Relaxed structures: P-4m2 CdZnTe2(100) [zincblende (110)] on P-4m2 InGaP2(112) [zincblende (110)]

3 cells of CdZnTe2(100) on 2 of InGaP2(112), with [011] along [11-1]; the film is strained by +4.1% and +2.4% in the plane and −2.1% along its normal. The learned potential PET-MAD placed the film on the substrate, for up to three pairs of terminations. DFT then relaxed up to 6 Å on each side of the interface, with the rest of the substrate held and the rest of the film rigid, and the same atoms of each slab alone.

The strained slab of P-4m2 CdZnTe2(100) [zincblende (110)] alone (15 Cd, 30 Te and 15 Zn atoms), relaxed in r2SCAN+rVV10:
60
Lattice="0 8.0219 0 -11.2703 0 0 0 0 33.6" pbc="T T F"
Te -9.302 0.165 6.909
Te -1.788 2.838 6.908
Te -5.545 5.512 6.908
Zn -10.553 2.385 7.656
Zn -3.04 5.057 7.654
Zn -6.797 7.732 7.655
Cd -2.771 1.425 9.15
Cd -6.527 4.098 9.15
Cd -10.284 6.772 9.15
Te -5.628 1.379 9.301
Te -9.385 4.054 9.302
Te -1.871 6.728 9.3
Te -9.253 0.229 11.391
Te -1.74 2.904 11.39
Te -5.497 5.577 11.39
Zn -6.536 0.075 11.452
Zn -10.293 2.748 11.452
Zn -2.78 5.423 11.451
Te -5.627 1.367 13.582
Cd -2.765 1.42 13.582
Te -9.384 4.041 13.582
Cd -6.522 4.094 13.582
Te -1.871 6.715 13.582
Cd -10.279 6.768 13.582
Zn -6.515 0.097 15.752
Te -9.23 0.251 15.751
Zn -10.272 2.771 15.752
Te -1.716 2.925 15.751
Zn -2.758 5.445 15.752
Te -5.473 5.599 15.751
Te -5.627 1.367 17.921
Cd -2.765 1.42 17.921
Te -9.384 4.041 17.921
Cd -6.522 4.094 17.921
Te -1.871 6.715 17.921
Cd -10.279 6.768 17.921
Zn -6.515 0.097 20.09
Te -9.23 0.251 20.09
Zn -10.272 2.771 20.09
Te -1.716 2.925 20.09
Zn -2.758 5.445 20.09
Te -5.473 5.599 20.09
Te -5.627 1.367 22.26
Cd -2.765 1.42 22.26
Te -9.384 4.041 22.26
Cd -6.522 4.094 22.26
Te -1.871 6.715 22.26
Cd -10.279 6.768 22.26
Te -9.236 0.256 24.445
Te -1.723 2.929 24.445
Te -5.479 5.603 24.445
Zn -6.515 0.107 24.466
Zn -10.272 2.781 24.466
Zn -2.759 5.455 24.466
Cd -3.039 1.035 26.006
Cd -6.796 3.709 26.006
Cd -10.553 6.383 26.006
Te -5.724 1.24 26.692
Te -9.481 3.914 26.692
Te -1.967 6.588 26.692

The interface (15 Cd, 22 Ga, 22 In, 44 P, 30 Te and 15 Zn atoms), relaxed in r2SCAN+rVV10:
148
Lattice="0 8.0219 0 -11.2703 0 0 0 0 56" pbc="T T F"
P -7.092 1.657 6.923
P -1.456 1.657 6.923
P -7.317 5.893 7.079
P -1.682 5.893 7.079
In -6.013 3.819 7.587
In -0.378 3.819 7.587
Ga -6.036 7.747 7.652
Ga -0.401 7.747 7.652
In -8.452 1.778 9.1
In -2.817 1.778 9.1
P -9.868 7.706 9.142
P -4.233 7.706 9.142
Ga -8.462 5.791 9.175
Ga -2.827 5.791 9.175
P -9.857 3.874 9.32
P -4.222 3.874 9.32
P -7.05 5.732 11.123
P -1.415 5.732 11.123
Ga -5.654 3.798 11.244
Ga -0.019 3.798 11.244
In -5.652 7.838 11.248
In -0.017 7.838 11.248
P -7.087 1.892 11.273
P -1.452 1.892 11.273
P -9.861 3.742 13.138
P -4.226 3.742 13.138
Ga -8.453 1.822 13.223
Ga -2.818 1.822 13.223
In -8.453 5.833 13.223
In -2.818 5.833 13.223
P -9.861 7.925 13.308
P -4.226 7.925 13.308
P -7.044 1.762 15.143
P -1.409 1.762 15.143
In -5.635 3.854 15.228
In 0 3.854 15.228
Ga -5.635 7.865 15.228
Ga 0 7.865 15.228
P -7.044 5.945 15.313
P -1.409 5.945 15.313
P -9.861 7.805 17.149
P -4.226 7.805 17.149
In -8.453 1.875 17.234
In -2.818 1.875 17.234
Ga -8.453 5.886 17.234
Ga -2.818 5.886 17.234
P -9.861 3.966 17.319
P -4.226 3.966 17.319
Ga -5.635 3.906 19.239
Ga 0 3.906 19.239
P -7.044 5.826 19.154
P -1.409 5.826 19.154
In -5.635 7.917 19.239
In 0 7.917 19.239
P -7.044 1.987 19.324
P -1.409 1.987 19.324
Ga -8.453 1.927 21.244
Ga -2.818 1.927 21.244
P -9.861 3.846 21.159
P -4.226 3.846 21.159
In -8.453 5.938 21.244
In -2.818 5.938 21.244
P -9.861 0.007 21.329
P -4.226 0.007 21.329
P -1.389 1.841 23.17
P -7.123 1.861 23.223
In -5.696 3.934 23.192
Ga -11.249 7.957 23.227
Ga -5.675 7.995 23.247
In -11.235 3.929 23.29
P -1.363 6.039 23.299
P -7.061 6.055 23.348
Ga -2.889 6.039 25.106
P -4.188 4.075 25.16
P -9.831 7.852 25.186
P -4.267 7.941 25.15
In -2.794 1.996 25.271
Ga -8.392 5.918 25.327
In -8.475 1.948 25.413
P -9.867 4.059 25.452
In -0.408 0.005 26.835
Ga -5.369 3.952 27.204
Ga -0.255 4.136 27.16
P -6.995 5.721 27.237
P -1.766 5.933 27.166
P -6.78 1.959 27.317
In -5.518 7.751 27.363
P -1.502 2.168 27.493
Cd -3.666 3.152 28.945
Cd -8.075 5.103 29.407
Te -7.309 2.369 29.732
Te -10.871 4.823 29.712
Cd -1.517 6.946 29.662
Te -4.032 0.106 29.77
Te -11.21 0.902 31.354
Zn -8.537 0.807 31.536
Te -3.395 3.974 31.623
Zn -0.739 3.447 31.702
Zn -4.625 6.427 31.713
Te -7.303 6.458 31.707
Cd -4.605 2.326 33.641
Te -7.484 2.165 33.655
Cd -0.796 7.6 33.708
Te -11.178 4.864 33.788
Cd -8.355 4.862 33.788
Te -3.654 7.651 33.834
Zn -8.35 0.929 35.896
Te -11.065 1.084 35.895
Zn -0.836 3.603 35.896
Te -3.551 3.758 35.895
Zn -4.593 6.277 35.896
Te -7.308 6.432 35.895
Te -7.462 2.2 38.065
Cd -4.6 2.253 38.065
Te -11.219 4.874 38.065
Cd -8.357 4.926 38.065
Te -3.705 7.548 38.065
Cd -0.843 7.601 38.065
Zn -8.35 0.929 40.235
Te -11.065 1.084 40.234
Zn -0.836 3.603 40.235
Te -3.551 3.758 40.234
Zn -4.593 6.277 40.235
Te -7.308 6.432 40.234
Te -7.462 2.2 42.404
Cd -4.6 2.253 42.404
Te -11.219 4.874 42.404
Cd -8.357 4.926 42.404
Te -3.705 7.548 42.404
Cd -0.843 7.601 42.404
Zn -8.35 0.929 44.574
Te -11.065 1.084 44.574
Zn -0.836 3.603 44.574
Te -3.551 3.758 44.574
Zn -4.593 6.277 44.574
Te -7.308 6.432 44.574
Te -7.435 2.241 46.704
Te -11.192 4.915 46.704
Te -3.678 7.588 46.704
Cd -4.573 2.291 46.818
Cd -8.33 4.965 46.818
Cd -0.817 7.639 46.818
Zn -8.61 0.562 48.342
Zn -1.097 3.236 48.342
Zn -4.854 5.91 48.342
Te -11.121 1.008 49.078
Te -3.608 3.682 49.078
Te -7.364 6.356 49.078

The strained slab of P-4m2 CdZnTe2(100) [zincblende (110)] alone (15 Cd, 30 Te and 15 Zn atoms), relaxed in r2SCAN+rVV10:
60
Lattice="0 8.0219 0 -11.2703 0 0 0 0 33.6" pbc="T T F"
Te -7.561 2.066 6.915
Te -0.046 4.74 6.915
Te -3.802 7.417 6.914
Cd -4.88 1.858 7.609
Cd -8.638 4.53 7.607
Cd -1.123 7.206 7.609
Zn -8.364 0.922 9.13
Zn -0.849 3.596 9.131
Zn -4.607 6.272 9.127
Te -11.08 1.076 9.172
Te -3.566 3.752 9.173
Te -7.323 6.423 9.171
Te -7.47 2.191 11.328
Te -11.225 4.865 11.33
Te -3.713 7.538 11.327
Cd -4.605 2.244 11.368
Cd -8.361 4.917 11.369
Cd -0.848 7.59 11.369
Zn -8.348 0.934 13.503
Te -11.062 1.089 13.503
Zn -0.834 3.608 13.503
Te -3.549 3.763 13.503
Zn -4.591 6.282 13.503
Te -7.305 6.436 13.503
Te -7.46 2.205 15.673
Cd -4.598 2.257 15.673
Te -11.216 4.879 15.673
Cd -8.354 4.931 15.673
Te -3.703 7.553 15.673
Cd -0.841 7.605 15.673
Zn -8.348 0.934 17.843
Te -11.062 1.089 17.842
Zn -0.834 3.608 17.843
Te -3.549 3.763 17.842
Zn -4.591 6.282 17.843
Te -7.305 6.436 17.842
Te -7.46 2.205 20.012
Cd -4.598 2.257 20.012
Te -11.216 4.879 20.012
Cd -8.354 4.931 20.012
Te -3.703 7.553 20.012
Cd -0.841 7.605 20.012
Zn -8.348 0.934 22.182
Te -11.062 1.089 22.181
Zn -0.834 3.608 22.182
Te -3.549 3.763 22.181
Zn -4.591 6.282 22.182
Te -7.305 6.436 22.181
Te -7.433 2.245 24.312
Te -11.19 4.919 24.312
Te -3.676 7.593 24.312
Cd -4.571 2.296 24.426
Cd -8.328 4.97 24.426
Cd -0.814 7.644 24.426
Zn -8.608 0.567 25.95
Zn -1.094 3.241 25.95
Zn -4.851 5.915 25.95
Te -11.119 1.013 26.686
Te -3.605 3.687 26.686
Te -7.362 6.361 26.686
